Relaxed structures: P21/c TaON(100) on Pca21 ZrO2(100)

1 cell of TaON(100) on 1 of ZrO2(100), with [010] along [010]; the film is strained by +0.7% and −1.7% in the plane and +0.5% along its normal. The learned potential PET-MAD placed the film on the substrate, for up to three pairs of terminations. DFT then relaxed up to 6 Å on each side of the interface, with the rest of the substrate held and the rest of the film rigid, and the same atoms of each slab alone.

The interface (16 N, 44 O, 16 Ta and 14 Zr atoms), relaxed in r2SCAN+rVV10:
90
Lattice="5.0641 0 0 0 5.0854 0 0 0 51.2" pbc="T T F"
O 0.026 3.837 6.843
O 2.509 1.144 7.025
Zr 1.216 2.555 7.792
Zr 3.831 5.036 7.948
O 2.74 3.485 8.647
O 0.097 1.267 8.904
O 0.111 3.8 9.441
O 2.765 0.863 9.77
Zr 3.851 2.543 10.389
Zr 1.19 5.065 10.677
O 2.205 3.311 11.272
O 4.886 1.264 11.69
O 4.88 3.803 12.012
O 2.175 0.709 12.483
Zr 1.179 2.551 13.019
Zr 3.885 0.008 13.343
O 2.889 3.252 13.879
O 0.195 1.272 14.407
O 0.195 3.814 14.591
O 2.889 0.709 15.119
Zr 3.885 2.551 15.655
Zr 1.179 0.008 15.979
O 2.175 3.252 16.515
O 4.869 1.272 17.043
O 4.869 3.814 17.227
O 2.175 0.709 17.755
Zr 1.179 2.551 18.291
Zr 3.885 0.008 18.615
O 2.889 3.252 19.151
O 0.2 1.262 19.67
O 0.22 3.79 19.845
O 2.871 0.742 20.339
Zr 3.878 2.543 20.91
Zr 1.208 5.069 21.26
O 2.453 3.476 22.136
O 4.786 1.169 22.237
O 5.022 3.719 22.37
O 2.17 0.88 22.9
Zr 3.724 4.832 23.63
Zr 0.866 2.299 23.662
O 0.134 0.603 24.738
O 4.283 3.087 24.705
O 1.887 2.285 25.411
O 2.569 4.784 25.357
Ta 1.208 0.584 26.504
Ta 3.318 3.129 26.513
N 4.767 1.904 27.249
N 4.815 4.446 27.234
N 2.298 1.804 27.802
N 2.223 4.352 27.803
Ta 3.75 0.577 28.538
Ta 0.775 3.12 28.538
O 0.147 1.395 29.656
O 4.379 3.939 29.654
O 2.679 0.578 30.289
O 1.846 3.119 30.288
Ta 1.224 1.39 31.405
Ta 3.299 3.933 31.406
N 4.821 0.191 32.151
N 4.766 2.733 32.151
N 2.235 0.049 32.698
N 2.286 2.592 32.698
Ta 3.755 1.392 33.444
Ta 0.767 3.934 33.445
O 0.116 2.244 34.573
O 4.405 4.787 34.574
O 2.647 1.345 35.187
O 1.875 3.889 35.188
Ta 1.224 2.199 36.317
Ta 3.299 4.743 36.317
N 4.821 1 37.063
N 4.766 3.542 37.063
N 2.235 0.858 37.61
N 2.286 3.401 37.61
Ta 3.755 2.201 38.356
Ta 0.767 4.744 38.357
O 4.369 0.485 39.455
O 0.152 3.029 39.455
O 2.66 2.169 40.12
O 1.861 4.713 40.121
Ta 3.251 0.478 41.242
Ta 1.274 3.021 41.245
N 4.83 1.787 41.865
N 4.755 4.33 41.865
N 2.249 1.694 42.608
N 2.272 4.238 42.609
Ta 0.64 0.471 43.209
Ta 3.882 3.015 43.207
O 4.691 1.632 44.356
O 4.898 4.174 44.356

The strained slab of P21/c TaON(100) alone (16 N, 16 O and 16 Ta atoms), relaxed in r2SCAN+rVV10:
48
Lattice="5.0641 0 0 0 5.0854 0 0 0 32" pbc="T T F"
O 2.069 2.021 6.545
O 2.435 4.564 6.545
Ta 1.345 0.549 7.678
Ta 3.16 3.092 7.678
N 4.749 1.885 8.279
N 4.819 4.428 8.28
N 2.281 1.797 9.024
N 2.223 4.339 9.025
Ta 3.785 0.571 9.646
Ta 0.719 3.114 9.646
O 0.125 1.402 10.762
O 4.379 3.945 10.762
O 2.68 0.576 11.419
O 1.824 3.118 11.419
Ta 1.214 1.389 12.524
Ta 3.289 3.933 12.524
N 4.811 0.191 13.27
N 4.756 2.732 13.269
N 2.225 0.049 13.816
N 2.276 2.591 13.816
Ta 3.745 1.391 14.563
Ta 0.757 3.934 14.563
O 0.106 2.244 15.691
O 4.395 4.786 15.693
O 2.637 1.345 16.305
O 1.865 3.889 16.307
Ta 1.214 2.198 17.436
Ta 3.289 4.742 17.436
N 4.811 1 18.182
N 4.756 3.541 18.181
N 2.225 0.858 18.728
N 2.276 3.4 18.728
Ta 3.745 2.2 19.475
Ta 0.757 4.743 19.475
O 4.359 0.484 20.573
O 0.142 3.028 20.574
O 2.651 2.169 21.239
O 1.851 4.713 21.24
Ta 3.24 0.477 22.36
Ta 1.264 3.02 22.363
N 4.82 1.787 22.983
N 4.745 4.33 22.983
N 2.239 1.693 23.727
N 2.262 4.237 23.727
Ta 0.63 0.47 24.328
Ta 3.872 3.014 24.326
O 4.681 1.632 25.474
O 4.888 4.173 25.474
